Relaxed structures from a DFT study of these cases:
- Sn on In's site with added H near the interface of amorphous HfO2 on amorphous In2O3
- Sn on In's site near the interface of amorphous HfO2 on amorphous In2O3

They can include metastable forms and reference structures, such as a clean host or a free molecule. Learned potentials proposed many of the starting structures, and made any amorphous part.

A periodic cell (HHf40In51O158Sn, charge +2), relaxed in r2SCAN:
251
Lattice="11 0 0 0 11 0 0 0 26.2338" pbc="T T T"
O 10.88 9.495 0.01
Hf 7.712 8.134 0.234
Hf 5.517 5.518 0.293
O 9.517 7.175 0.307
O 5.816 9.486 0.265
O 10.935 4.577 0.421
O 3.823 6.474 0.518
O 1.048 0.853 0.555
In 9.814 0.229 0.654
In 1.751 5.701 0.664
O 7.712 0.87 0.751
O 2.688 3.695 0.987
O 2.772 9.722 1.111
In 5.703 0.367 1.389
In 0.734 2.901 1.371
In 4.268 8.312 1.392
O 3.765 1.306 1.59
O 6.438 7.212 1.607
O 8.658 9.373 1.666
O 9.882 2.003 1.886
In 10.729 8.371 1.9
In 7.907 2.893 2.018
O 5.548 4.655 2.078
O 1.537 7.33 2.094
In 2.107 0.196 2.447
O 6.078 2.06 2.62
In 4.172 3.117 2.677
O 0.99 4.836 2.872
O 8.178 4.731 3.13
O 0.184 10.241 3.064
O 1.345 2.009 3.276
In 7.496 9.28 3.343
O 5.611 10.226 3.252
In 6.358 6.055 3.436
O 4.281 7.524 3.401
In 10.117 5.405 3.568
O 10.053 7.514 3.745
In 2.355 6.505 3.803
In 10.274 1.495 3.924
O 8.235 2.025 4.06
O 3.482 4.576 4.152
O 7.172 7.645 4.464
O 2.676 10.621 4.502
In 6.323 1.018 4.559
O 4.333 2.072 4.638
In 1.558 3.667 4.625
O 10.405 3.502 4.778
In 4.24 9.116 4.83
In 0.784 9.645 5.025
O 7.884 10.499 4.968
In 8.189 3.743 5.308
O 2.244 8.116 5.281
O 6.336 5.131 5.397
O 1.292 5.651 5.566
In 8.952 7.603 5.631
O 10.726 0.543 5.702
O 9.195 5.572 5.653
In 4.753 3.797 5.804
In 3.201 0.948 6.118
O 6.685 2.514 6.175
O 5.107 10.782 6.163
O 1.848 2.638 6.417
O 10.37 8.966 6.478
O 4.615 7.999 6.632
In 9.007 10.631 6.67
In 10.749 4.995 6.934
In 2.608 6.822 6.996
In 6.008 6.423 7.144
O 7.579 7.987 7.166
O 4.152 5.283 7.253
In 0.336 1.689 7.522
O 4.216 2.413 7.469
O 9.751 3.201 7.555
O 1.897 10.979 7.627
In 6.04 1.474 7.838
In 5.752 9.43 7.827
O 7.43 10.862 8.095
O 1.525 5.1 8.153
O 10.035 6.497 8.265
O 10.144 0.193 8.41
In 2.978 3.725 8.518
O 7.283 5.243 8.617
O 1.676 7.816 8.581
In 0.408 9.429 8.574
O 4.749 0.049 9.002
In 8.263 7.271 9.064
O 5.965 7.756 9.083
O 1.524 2.261 9.351
In 8.746 3.657 9.37
In 2.725 0.458 9.569
O 6.661 2.465 9.585
In 0.637 6.209 9.648
O 9.599 8.958 9.721
In 8.658 10.912 10.008
O 4.052 4.193 10.2
In 6.039 4.522 10.17
O 10.381 4.608 10.263
O 1.39 10.147 10.511
O 9.355 1.908 10.624
In 5.6 0.959 10.817
O 6.683 10.107 10.881
In 0.392 2.976 11.03
O 3.575 7.433 11.147
In 5.651 8.053 11.112
O 7.929 7.391 11.172
O 3.626 1.17 11.37
O 7.811 4.312 11.363
O 0.494 7.221 11.45
O 1.712 4.719 11.615
O 5.731 5.969 11.69
In 9.706 8.317 11.794
In 2.058 8.636 11.774
H 1.221 0.671 11.998
In 3.678 5.439 11.96
O 9.019 10.349 12.161
In 8.327 2.628 12.441
O 6.704 1.312 12.506
O 1.067 1.49 12.514
In 7.621 5.964 12.72
In 0.167 5.505 12.834
O 10.312 3.589 12.931
In 3.14 2.285 13.1
O 4.596 3.708 13.102
In 6.999 10.331 13.11
O 5.826 8.633 13.164
O 0.191 9.091 13.335
O 9.51 6.808 13.395
O 3.133 8.96 13.529
Sn 10.071 10.67 13.838
O 9.289 1.494 14.011
O 3.962 6.056 14.129
O 1.732 3.681 14.203
O 7.303 3.429 14.265
O 3.649 0.917 14.592
Hf 0.147 2.588 14.622
O 6.688 5.983 14.578
O 0.762 6.241 14.734
Hf 4.556 8.023 14.716
O 8.832 9.298 14.672
Hf 5.472 4.245 14.825
In 2.256 10.319 14.784
O 0.5 0.46 15.021
O 6.911 0.255 15.129
Hf 10.485 7.82 15.206
Hf 2.478 5.41 15.506
Hf 7.935 2.108 15.668
O 9.75 3.511 15.714
O 1.216 8.723 15.709
O 6.272 8.388 15.792
O 3.654 3.792 15.93
O 3.875 9.658 16.066
Hf 4.916 0.549 16.21
O 5.918 2.501 16.275
O 9.206 6.417 16.252
O 3.373 7.093 16.331
O 9.197 0.678 16.533
Hf 7.148 6.754 16.489
Hf 8.04 9.944 16.544
O 0.967 2.299 16.581
O 5.732 5.271 16.735
O 10 9.144 16.894
Hf 9.392 4.645 17.324
O 1.759 4.962 17.343
Hf 2.312 8.445 17.394
Hf 0.109 0.723 17.482
O 8.053 3.12 17.508
O 6.253 10.654 17.491
O 3.657 1.081 17.63
Hf 2.599 3.057 17.66
O 7.779 8.268 17.8
O 1.499 10.33 17.874
Hf 6.263 3.902 18.048
O 0.689 7.392 18.089
O 7.674 5.524 18.276
O 4.422 3.345 18.567
O 10.633 4.387 18.784
O 8.5 10.3 18.794
Hf 9.98 8.536 18.866
O 10.072 1.526 19.036
O 1.5 1.608 18.973
O 3.179 8.985 19.204
Hf 6.57 9.609 19.161
Hf 2.933 0.082 19.406
Hf 1.226 5.765 19.364
O 5.821 7.783 19.405
O 3.152 6.232 19.547
O 2.15 3.834 19.629
O 9.053 7.138 19.913
O 4.97 10.66 19.928
O 6.13 4.416 20.098
Hf 0.252 2.878 20.16
Hf 7.14 6.348 20.245
O 10.521 9.875 20.252
Hf 8.944 0.537 20.434
Hf 4.104 3.598 20.542
Hf 4.022 7.604 20.543
O 7.212 1.747 20.588
O 0.488 7.399 20.597
O 3.668 1.637 20.798
O 7.213 10.19 21.053
O 0.305 4.867 21.168
O 1.939 10.686 21.224
O 9.594 2.422 21.345
O 8.441 5.076 21.299
O 5.475 6.594 21.539
Hf 5.64 0.721 21.561
Hf 7.458 3.433 21.845
Hf 9.907 6.481 21.848
Hf 0.862 9.039 21.755
O 1.105 2.416 21.995
O 3.214 4.682 21.965
O 7.801 7.541 21.995
O 2.774 7.996 22.069
O 5.384 2.792 22.157
O 9.332 0.07 22.377
O 10.014 8.476 22.638
O 4.259 10.866 22.731
Hf 2.494 1.022 22.827
Hf 8.052 9.51 22.895
Hf 1.337 4.407 23.021
O 6.473 4.737 23.202
O 0.651 6.416 23.188
Hf 10.243 1.727 23.298
Hf 6.512 6.759 23.408
O 6.786 0.283 23.497
O 8.236 2.74 23.522
Hf 4.447 4.37 23.619
O 6.164 8.793 23.644
O 0.831 0.54 23.832
O 2.998 2.793 23.804
O 1.154 8.984 23.842
O 9.207 6.245 23.902
O 10.777 3.601 24.004
O 4.595 6.396 24.036
Hf 2.625 7.266 24.056
O 2.516 5.191 24.482
Hf 5.032 10.268 24.551
Hf 10.464 7.838 24.705
O 8.581 8.981 24.803
O 3.155 0.42 24.862
O 3.514 8.892 24.941
O 9.361 1.065 25.021
Hf 7.435 1.734 25.107
In 9.393 4.681 25.287
O 6.921 6.528 25.433
O 4.972 3.867 25.517
Hf 1.77 10.108 25.543
O 5.486 1.114 25.566
O 1.244 7.293 25.616
In 3.537 2.243 25.873
O 7.844 3.557 26.172

A periodic cell (HHf40In51O158Sn, charge +2), relaxed in r2SCAN:
251
Lattice="11 0 0 0 11 0 0 0 26.2338" pbc="T T T"
Hf 7.717 8.124 0.211
Hf 5.562 5.485 0.292
O 9.523 7.155 0.275
O 5.823 9.474 0.256
O 10.954 4.565 0.393
O 3.865 6.441 0.503
O 1.036 0.839 0.567
In 1.786 5.669 0.557
In 9.818 0.227 0.662
O 7.71 0.879 0.754
O 2.689 3.674 0.983
O 2.763 9.688 1.109
In 5.699 0.354 1.388
In 0.726 2.901 1.396
In 4.279 8.292 1.36
O 3.756 1.284 1.588
O 6.465 7.181 1.589
O 8.658 9.363 1.639
O 9.87 1.999 1.918
In 10.736 8.331 1.867
In 7.89 2.88 2.029
O 1.517 7.235 2.045
O 5.57 4.614 2.075
In 2.095 0.164 2.448
O 6.076 2.025 2.646
In 4.181 3.085 2.675
O 0.954 4.742 2.878
O 0.19 10.174 3.041
O 8.168 4.713 3.148
O 5.589 10.199 3.235
O 1.317 1.96 3.294
In 7.478 9.272 3.301
In 6.31 6.049 3.432
O 4.291 7.48 3.369
In 10.113 5.375 3.572
In 2.362 6.449 3.745
O 10.019 7.478 3.703
In 10.249 1.498 3.964
O 8.214 2.028 4.096
O 3.486 4.543 4.129
O 7.115 7.653 4.439
O 2.657 10.591 4.505
In 6.307 0.986 4.597
O 4.316 2.041 4.649
In 1.577 3.611 4.619
In 4.229 9.078 4.81
O 10.401 3.491 4.869
O 7.884 10.474 4.938
In 0.767 9.599 5.007
O 2.239 8.068 5.212
In 8.124 3.76 5.306
O 6.312 5.111 5.388
O 1.296 5.615 5.519
In 8.893 7.595 5.567
O 10.708 0.498 5.71
O 9.183 5.573 5.669
In 4.747 3.749 5.82
In 3.192 0.903 6.136
O 5.077 10.721 6.14
O 6.663 2.486 6.225
O 1.834 2.601 6.427
O 10.337 8.904 6.454
O 4.584 7.961 6.633
In 8.98 10.586 6.664
In 10.774 4.888 6.84
In 2.611 6.76 6.918
O 7.564 7.954 7.147
O 4.122 5.239 7.216
In 5.971 6.392 7.168
O 4.196 2.368 7.489
In 0.328 1.651 7.556
O 1.882 10.949 7.633
O 9.815 3.189 7.668
In 5.69 9.434 7.835
In 6.037 1.499 7.953
O 1.493 5.045 8.123
O 7.403 10.849 8.08
O 10.116 0.148 8.405
O 1.561 7.733 8.42
In 2.944 3.672 8.539
O 9.826 6.05 8.483
In 0.427 9.434 8.54
O 7.199 5.234 8.608
O 4.723 0 9.052
In 8.191 7.302 9.064
O 5.95 7.78 9.099
O 1.511 2.192 9.387
In 9.029 4.069 9.413
In 2.708 0.403 9.623
In 0.631 6.229 9.578
O 9.635 8.848 9.648
O 6.5 2.367 9.767
In 8.643 10.932 9.978
O 4.049 4.326 10.12
In 6.07 4.431 10.19
O 1.426 9.97 10.411
O 9.392 1.958 10.592
O 10.701 4.614 10.586
O 6.738 10.105 10.905
In 5.532 0.88 10.968
In 5.686 8.021 11.148
In 0.395 2.705 11.16
O 3.6 7.39 11.199
O 7.938 7.402 11.184
O 7.933 4.37 11.284
O 3.54 1.151 11.436
O 0.613 7.111 11.462
O 5.781 5.909 11.716
In 9.783 8.275 11.735
In 2.09 8.619 11.835
O 1.946 4.17 11.951
In 3.717 5.392 11.958
O 9.178 10.354 12.003
In 8.343 2.639 12.376
O 6.789 1.27 12.559
In 7.664 5.957 12.748
In 0.224 5.381 12.771
O 0.778 1.35 12.87
O 10.242 3.572 13.017
In 2.961 2.411 13.067
O 4.596 3.667 13.12
In 7.208 10.295 13.136
O 5.866 8.686 13.16
O 0.272 9.097 13.287
O 9.541 6.834 13.354
Sn 10.35 10.869 13.546
O 3.173 8.994 13.563
O 9.212 1.458 14.062
O 3.967 6.068 14.135
O 7.29 3.607 14.17
O 1.618 3.793 14.436
O 8.906 9.523 14.541
O 3.543 1.046 14.616
O 6.634 6.124 14.57
O 0.791 6.359 14.614
Hf 0.123 2.577 14.673
Hf 4.618 8.074 14.702
Hf 5.401 4.36 14.793
In 2.261 10.38 14.8
O 6.878 0.326 15.14
Hf 10.505 7.921 15.093
O 0.409 0.408 15.246
Hf 7.844 2.234 15.518
Hf 2.43 5.498 15.505
O 9.673 3.519 15.713
O 1.239 8.748 15.717
O 6.411 8.5 15.756
O 3.647 3.906 15.965
O 3.958 9.718 16.005
Hf 4.901 0.613 16.157
O 5.875 2.606 16.175
O 9.22 6.456 16.217
O 3.42 7.162 16.328
Hf 7.978 9.928 16.443
Hf 7.184 6.792 16.474
O 0.948 2.357 16.649
O 9.072 0.84 16.724
O 5.735 5.36 16.736
O 9.961 9.229 16.825
Hf 9.385 4.668 17.305
O 1.718 5.043 17.344
Hf 2.308 8.435 17.409
Hf 0.216 0.712 17.482
O 7.998 3.147 17.465
O 6.247 10.703 17.474
O 3.663 1.137 17.618
H 8.832 1.186 17.609
Hf 2.607 3.127 17.63
O 7.802 8.307 17.798
O 1.592 10.343 17.855
Hf 6.242 3.962 18.015
O 0.661 7.455 18.114
O 7.692 5.557 18.257
O 4.424 3.373 18.563
O 10.611 4.398 18.782
Hf 9.911 8.577 18.794
O 8.484 10.349 18.783
O 10.053 1.53 19.003
O 1.497 1.595 18.991
Hf 6.565 9.657 19.138
O 3.225 9.01 19.194
Hf 2.974 0.11 19.396
Hf 1.204 5.788 19.365
O 5.841 7.817 19.394
O 3.134 6.265 19.516
O 2.144 3.854 19.607
O 9.074 7.158 19.896
O 4.992 10.711 19.927
Hf 0.249 2.886 20.142
O 6.139 4.438 20.077
Hf 7.155 6.371 20.226
O 10.522 9.874 20.203
Hf 8.955 0.538 20.451
Hf 4.105 3.617 20.532
Hf 4.032 7.615 20.52
O 7.228 1.76 20.597
O 0.522 7.377 20.636
O 3.671 1.662 20.8
O 7.226 10.207 21.047
O 0.301 4.86 21.167
O 1.948 10.698 21.206
O 9.609 2.414 21.338
O 8.447 5.09 21.282
O 5.485 6.597 21.511
Hf 5.654 0.746 21.57
Hf 0.864 9.051 21.724
Hf 7.463 3.453 21.837
Hf 9.918 6.488 21.836
O 1.109 2.426 21.985
O 3.211 4.696 21.96
O 7.805 7.551 21.98
O 2.792 8.019 22.047
O 5.389 2.814 22.148
O 9.352 0.064 22.383
O 10.021 8.482 22.62
O 4.265 10.883 22.727
Hf 2.489 1.026 22.816
Hf 8.056 9.51 22.885
Hf 1.336 4.405 23.014
O 6.475 4.745 23.197
O 0.657 6.415 23.193
Hf 10.246 1.735 23.302
Hf 6.503 6.768 23.382
O 6.791 0.293 23.496
O 8.233 2.744 23.514
Hf 4.45 4.371 23.611
O 6.166 8.8 23.631
O 0.831 0.556 23.833
O 3 2.796 23.796
O 1.163 9 23.811
O 9.215 6.25 23.884
O 10.771 3.611 23.994
O 4.583 6.402 23.988
Hf 2.632 7.279 24.018
O 2.511 5.196 24.494
Hf 5.034 10.273 24.541
Hf 10.475 7.843 24.68
O 8.587 8.979 24.787
O 3.15 0.413 24.861
O 3.524 8.888 24.928
O 9.361 1.083 25.032
Hf 7.435 1.745 25.107
In 9.392 4.7 25.288
O 6.921 6.525 25.405
O 4.976 3.856 25.503
Hf 1.77 10.089 25.538
O 5.487 1.11 25.568
O 1.268 7.332 25.595
In 3.532 2.233 25.867
O 7.831 3.579 26.178
O 10.874 9.489 26.224

A periodic cell (HHf40In51O158Sn, charge +2), relaxed in r2SCAN:
251
Lattice="11 0 0 0 11 0 0 0 26.2338" pbc="T T T"
O 10.875 9.502 0.019
Hf 7.706 8.154 0.234
Hf 5.609 5.473 0.344
O 9.513 7.157 0.276
O 5.821 9.471 0.27
O 10.977 4.59 0.438
O 3.909 6.442 0.507
In 9.814 0.24 0.639
O 1.058 0.838 0.57
In 1.808 5.702 0.589
O 7.713 0.891 0.75
O 2.712 3.694 0.993
O 2.788 9.69 1.118
In 5.712 0.346 1.403
In 0.759 2.913 1.415
In 4.291 8.283 1.401
O 3.768 1.285 1.596
O 6.525 7.166 1.643
O 8.67 9.366 1.666
O 9.904 1.993 1.885
In 10.736 8.337 1.905
In 7.923 2.862 2.053
O 5.569 4.606 2.12
O 1.536 7.266 2.08
In 2.126 0.158 2.462
O 6.089 2.025 2.642
In 4.179 3.072 2.707
O 1.019 4.768 2.903
O 8.217 4.683 3.142
O 0.211 10.182 3.082
O 5.634 10.161 3.228
O 1.369 1.959 3.291
In 7.505 9.183 3.336
O 4.286 7.47 3.381
In 6.432 5.967 3.467
In 10.15 5.341 3.602
O 10.004 7.453 3.718
In 2.368 6.431 3.788
In 10.296 1.412 3.91
O 8.259 1.944 4.063
O 3.496 4.514 4.187
In 6.345 0.935 4.543
O 7.136 7.591 4.512
O 2.708 10.536 4.484
O 4.339 1.993 4.64
In 1.568 3.603 4.667
O 10.42 3.42 4.757
In 4.263 9.026 4.834
O 7.906 10.408 4.955
In 0.826 9.581 5.051
O 2.267 8.028 5.279
In 8.267 3.617 5.39
O 6.381 5.021 5.407
O 1.269 5.585 5.571
In 8.946 7.526 5.629
O 10.734 0.45 5.687
O 9.225 5.5 5.681
In 4.786 3.701 5.816
In 3.216 0.852 6.106
O 5.139 10.685 6.139
O 6.698 2.411 6.16
O 1.852 2.534 6.433
O 10.384 8.86 6.473
O 4.637 7.891 6.629
In 9.022 10.538 6.656
In 10.752 4.919 6.992
In 2.629 6.694 6.984
In 6.027 6.312 7.124
O 7.59 7.877 7.192
O 4.184 5.17 7.271
O 9.684 3.072 7.434
In 0.343 1.561 7.514
O 4.232 2.3 7.457
O 1.895 10.829 7.544
In 6.038 1.319 7.769
In 5.774 9.289 7.833
O 1.563 4.956 8.124
O 7.438 10.735 8.079
O 10.155 0.062 8.396
O 10.076 6.405 8.353
In 2.974 3.558 8.533
In 0.377 9.218 8.54
O 7.297 5.129 8.562
O 1.698 7.638 8.577
O 4.74 10.898 8.931
In 8.255 7.124 9.082
O 5.968 7.625 9.125
O 1.541 2.076 9.349
In 8.743 3.462 9.305
In 2.688 0.241 9.518
O 6.684 2.348 9.501
In 0.717 5.997 9.7
O 9.545 8.855 9.71
In 8.643 10.785 9.986
O 10.479 4.287 10.06
In 6.048 4.432 10.102
O 4.082 4.019 10.21
O 1.361 9.91 10.385
O 9.336 1.723 10.631
In 5.614 0.839 10.697
O 6.689 10.013 10.864
In 0.399 2.746 11.075
O 7.838 4.206 11.239
O 7.921 7.252 11.209
In 5.683 7.944 11.163
O 3.651 0.919 11.282
O 3.587 7.372 11.284
O 0.46 7.103 11.441
O 1.73 4.67 11.466
O 5.742 5.825 11.707
In 9.689 8.233 11.744
In 2.001 8.563 11.815
In 3.682 5.342 11.928
O 8.911 10.223 12.252
O 6.596 1.308 12.445
In 8.297 2.539 12.375
In 7.659 5.746 12.712
O 1.13 1.691 12.788
In 0.296 5.382 12.838
In 3.196 2.085 12.913
O 10.208 3.603 12.861
In 6.906 10.366 13.112
O 4.421 3.676 13.152
O 5.768 8.655 13.192
O 0.15 9.05 13.238
O 9.526 6.688 13.362
O 3.014 8.984 13.594
Sn 10.092 10.656 13.807
O 9.28 1.482 13.973
O 7.232 3.498 14.111
O 4.074 6.048 14.218
O 1.47 4.071 14.294
Hf 0.172 2.611 14.546
O 0.992 6.556 14.496
O 3.706 0.928 14.568
O 6.827 6.004 14.598
Hf 4.481 8.057 14.733
Hf 5.41 4.331 14.802
In 2.224 10.422 14.796
Hf 10.414 7.632 14.948
O 9.038 9.305 14.935
O 6.958 0.301 15.123
O 0.449 0.454 15.064
Hf 2.453 5.479 15.511
Hf 7.925 2.243 15.583
O 9.685 3.577 15.635
O 0.925 8.889 15.845
O 3.596 3.854 15.93
O 6.095 8.366 15.89
O 3.771 9.746 16.114
Hf 4.917 0.64 16.211
O 5.895 2.596 16.204
O 9.308 6.452 16.209
O 3.235 7.232 16.294
O 0.972 2.359 16.525
Hf 7.166 6.85 16.456
H 0.209 9.388 16.459
O 9.16 0.944 16.575
O 5.692 5.38 16.703
Hf 8.147 10.179 16.653
Hf 9.39 4.675 17.281
O 1.68 5.065 17.329
O 10.234 9.838 17.283
Hf 0.087 0.798 17.534
O 7.995 3.225 17.459
Hf 2.367 8.584 17.468
O 6.232 10.691 17.461
O 3.686 1.217 17.629
Hf 2.556 3.143 17.645
O 8.056 8.374 17.656
O 1.64 10.477 17.879
Hf 6.227 4.022 18.017
O 0.682 7.555 18.131
O 7.675 5.631 18.229
O 4.387 3.476 18.554
O 10.597 4.459 18.784
O 8.368 10.459 18.873
O 1.487 1.717 18.979
Hf 10.027 8.634 18.956
O 10.056 1.609 19.089
O 3.278 9.098 19.211
Hf 6.505 9.733 19.191
Hf 1.184 5.859 19.35
O 5.875 7.86 19.341
Hf 2.947 0.213 19.414
O 3.107 6.368 19.491
O 2.126 3.948 19.623
O 9.02 7.234 19.938
O 4.982 10.836 19.925
O 6.13 4.495 20.075
Hf 0.231 2.977 20.178
Hf 7.149 6.418 20.227
O 10.478 9.989 20.33
Hf 8.905 0.645 20.483
Hf 4.088 3.69 20.535
Hf 4.026 7.672 20.533
O 7.192 1.841 20.631
O 0.441 7.52 20.596
O 3.637 1.749 20.822
O 7.149 10.265 21.113
O 0.287 4.968 21.165
O 1.937 10.766 21.209
O 8.437 5.156 21.3
O 9.573 2.527 21.38
O 5.482 6.678 21.491
Hf 5.634 0.823 21.614
Hf 0.852 9.139 21.786
Hf 7.453 3.525 21.869
Hf 9.883 6.568 21.867
O 1.092 2.514 22.002
O 3.198 4.768 21.963
O 7.794 7.61 22.026
O 2.764 8.081 22.029
O 5.366 2.89 22.171
O 9.283 0.168 22.422
O 10.004 8.56 22.667
O 4.239 10.934 22.739
Hf 2.469 1.096 22.835
Hf 8.04 9.58 22.919
Hf 1.318 4.482 23.023
O 6.452 4.826 23.197
O 0.669 6.506 23.171
Hf 10.221 1.821 23.323
Hf 6.466 6.84 23.4
O 6.76 0.369 23.534
O 8.201 2.82 23.552
Hf 4.432 4.429 23.621
O 6.15 8.87 23.648
O 0.797 0.612 23.803
O 2.992 2.851 23.811
O 1.162 9.058 23.847
O 9.238 6.299 23.911
O 4.541 6.474 23.934
O 10.757 3.699 24.013
Hf 2.613 7.33 24.023
O 2.498 5.247 24.504
Hf 5.014 10.322 24.559
Hf 10.466 7.896 24.711
O 8.575 9.039 24.826
O 3.126 0.461 24.867
O 3.518 8.931 24.93
O 9.352 1.165 25.05
Hf 7.415 1.806 25.134
In 9.398 4.78 25.36
O 6.89 6.576 25.412
O 4.992 3.894 25.498
O 5.473 1.141 25.603
O 1.264 7.356 25.613
Hf 1.781 10.122 25.584
In 3.548 2.265 25.884
O 7.811 3.647 26.22

A periodic cell (HHf40In51O158Sn, charge +2), relaxed in HSE06:
251
Lattice="11 0 0 0 11 0 0 0 26.2338" pbc="T T T"
O 10.869 9.504 0.031
O 9.509 7.177 0.311
Hf 7.706 8.132 0.262
O 5.773 9.46 0.306
O 10.976 4.553 0.428
Hf 5.581 5.506 0.358
O 3.874 6.453 0.505
In 9.807 0.231 0.649
O 1.039 0.855 0.57
In 1.781 5.679 0.606
O 7.715 0.867 0.751
O 2.702 3.684 0.99
O 2.733 9.723 1.106
In 5.709 0.351 1.412
In 0.754 2.897 1.414
In 4.196 8.303 1.367
O 3.77 1.297 1.608
O 6.537 7.106 1.625
O 8.65 9.361 1.692
O 9.904 1.965 1.905
In 10.739 8.336 1.914
In 7.939 2.844 2.046
O 5.559 4.623 2.129
O 1.529 7.25 2.074
In 2.111 0.173 2.463
O 6.102 2.037 2.628
In 4.191 3.086 2.703
O 1.009 4.764 2.898
O 8.249 4.663 3.136
O 0.23 10.158 3.086
O 1.353 1.965 3.292
O 4.234 7.568 3.348
O 5.655 10.22 3.259
In 6.514 5.952 3.443
In 7.5 9.239 3.365
In 10.166 5.342 3.613
O 10.045 7.435 3.727
In 2.37 6.456 3.785
In 10.296 1.449 3.937
O 8.262 1.969 4.07
O 3.481 4.536 4.17
In 6.344 0.974 4.545
O 7.194 7.593 4.463
O 2.7 10.563 4.497
O 4.348 2.041 4.635
In 1.574 3.618 4.655
O 10.427 3.436 4.78
In 4.245 9.065 4.831
In 0.826 9.592 5.047
O 7.901 10.446 4.976
O 2.261 8.039 5.285
In 8.258 3.643 5.372
O 6.378 5.055 5.393
O 1.27 5.591 5.566
In 8.967 7.525 5.618
O 10.734 0.458 5.685
O 9.226 5.501 5.68
In 4.781 3.75 5.8
In 3.224 0.89 6.1
O 5.132 10.74 6.137
O 6.699 2.45 6.151
O 1.845 2.537 6.41
O 10.383 8.875 6.459
O 4.665 7.95 6.61
In 9.034 10.545 6.657
In 10.755 4.916 6.983
In 2.609 6.71 6.974
In 6.024 6.354 7.11
O 4.178 5.231 7.233
O 7.605 7.873 7.17
O 4.238 2.358 7.438
In 0.359 1.568 7.515
O 9.721 3.083 7.471
O 1.914 10.869 7.556
In 6.039 1.357 7.75
In 5.781 9.334 7.82
O 1.559 4.964 8.125
O 7.445 10.768 8.062
O 10.171 0.067 8.387
O 10.059 6.374 8.355
In 2.977 3.583 8.53
O 1.664 7.641 8.549
In 0.398 9.253 8.549
O 7.286 5.16 8.563
O 4.756 10.941 8.911
In 8.258 7.141 9.062
O 5.985 7.686 9.11
O 1.559 2.098 9.348
In 8.765 3.474 9.321
In 2.712 0.271 9.518
O 6.689 2.37 9.481
In 0.697 6.006 9.688
O 9.564 8.872 9.709
In 8.651 10.791 9.975
O 10.483 4.298 10.096
In 6.065 4.442 10.091
O 4.098 4.073 10.173
O 1.42 9.91 10.372
O 9.334 1.723 10.627
In 5.649 0.856 10.672
O 6.712 10.04 10.84
In 0.432 2.769 11.078
In 5.69 7.952 11.146
O 7.837 4.201 11.245
O 7.936 7.261 11.185
O 3.696 0.955 11.254
O 3.604 7.379 11.287
O 0.465 7.113 11.425
O 1.742 4.697 11.469
O 5.755 5.84 11.682
In 9.695 8.235 11.734
In 2.01 8.551 11.8
In 3.696 5.348 11.905
O 8.903 10.204 12.274
O 6.617 1.308 12.426
In 8.314 2.538 12.376
In 7.663 5.764 12.682
O 1.187 1.744 12.773
In 0.305 5.378 12.833
In 3.245 2.067 12.909
O 10.222 3.596 12.86
O 4.418 3.688 13.135
In 6.901 10.377 13.093
O 5.754 8.684 13.163
O 0.125 9.038 13.239
O 9.534 6.675 13.337
O 2.996 8.991 13.579
Sn 10.068 10.629 13.831
O 9.294 1.467 13.964
O 7.23 3.462 14.113
O 4.085 6.045 14.214
O 1.449 4.088 14.316
Hf 0.183 2.6 14.532
O 1.006 6.559 14.479
O 3.727 0.909 14.56
O 6.847 5.975 14.571
Hf 4.471 8.053 14.713
Hf 5.425 4.323 14.788
In 2.235 10.417 14.793
Hf 10.424 7.617 14.925
O 0.465 0.438 15.013
O 9.048 9.285 14.962
O 6.974 0.284 15.122
Hf 2.462 5.47 15.502
Hf 7.935 2.227 15.579
O 9.691 3.552 15.637
O 0.918 8.883 15.849
O 3.608 3.848 15.92
O 6.082 8.325 15.863
O 3.768 9.739 16.103
Hf 4.928 0.628 16.212
O 5.905 2.576 16.209
O 9.315 6.431 16.192
O 3.225 7.238 16.271
Hf 7.176 6.834 16.434
O 0.987 2.329 16.514
H 0.22 9.374 16.459
O 9.181 0.93 16.567
O 5.714 5.359 16.677
Hf 8.162 10.17 16.668
Hf 9.393 4.658 17.271
O 1.7 5.052 17.325
O 10.237 9.834 17.31
Hf 0.093 0.786 17.542
O 7.997 3.215 17.452
Hf 2.369 8.577 17.466
O 6.237 10.667 17.456
O 3.694 1.201 17.628
Hf 2.564 3.13 17.633
O 8.05 8.36 17.646
O 1.646 10.464 17.886
Hf 6.231 4.01 18.005
O 0.687 7.543 18.134
O 7.673 5.619 18.217
O 4.393 3.464 18.552
O 10.607 4.441 18.767
O 8.362 10.446 18.881
O 1.496 1.708 18.973
Hf 10.034 8.615 18.969
O 10.068 1.587 19.098
O 3.292 9.092 19.202
Hf 6.503 9.723 19.195
Hf 1.189 5.841 19.339
Hf 2.952 0.203 19.416
O 5.875 7.855 19.361
O 3.098 6.375 19.491
O 2.134 3.936 19.614
O 4.989 10.828 19.935
O 9.001 7.233 19.95
O 6.134 4.48 20.066
Hf 0.238 2.964 20.175
Hf 7.145 6.403 20.234
O 10.476 9.972 20.341
Hf 8.913 0.624 20.493
Hf 4.096 3.671 20.531
Hf 4.018 7.669 20.538
O 0.418 7.511 20.589
O 7.204 1.826 20.657
O 3.642 1.732 20.829
O 7.154 10.251 21.119
O 0.287 4.948 21.15
O 1.939 10.747 21.213
O 8.434 5.142 21.303
O 9.593 2.492 21.385
O 5.473 6.669 21.487
Hf 5.647 0.806 21.624
Hf 0.845 9.121 21.795
Hf 7.445 3.518 21.882
Hf 9.881 6.555 21.874
O 1.104 2.498 21.997
O 3.205 4.745 21.954
O 2.751 8.08 22.03
O 7.789 7.582 22.054
O 5.372 2.878 22.166
O 9.286 0.142 22.431
O 9.996 8.534 22.678
Hf 2.486 1.094 22.826
O 4.245 10.934 22.751
Hf 8.034 9.561 22.931
Hf 1.326 4.469 23.004
O 0.693 6.494 23.132
O 6.439 4.824 23.192
Hf 10.229 1.794 23.322
Hf 6.428 6.841 23.404
O 6.759 0.354 23.543
O 8.21 2.804 23.555
Hf 4.421 4.422 23.628
O 6.134 8.87 23.648
O 0.819 0.592 23.805
O 3.005 2.841 23.812
O 9.288 6.261 23.941
O 4.514 6.472 23.933
O 1.136 9.035 23.864
O 10.774 3.666 23.999
Hf 2.582 7.318 24.031
O 2.496 5.23 24.483
Hf 4.999 10.313 24.575
Hf 10.45 7.88 24.732
O 8.556 9.007 24.833
O 3.136 0.478 24.873
O 3.48 8.942 24.938
O 9.361 1.138 25.05
Hf 7.428 1.778 25.138
In 9.421 4.71 25.333
O 6.867 6.58 25.404
O 4.994 3.905 25.507
O 5.481 1.131 25.615
O 1.228 7.292 25.606
Hf 1.751 10.167 25.559
In 3.568 2.273 25.89
O 7.856 3.599 26.219
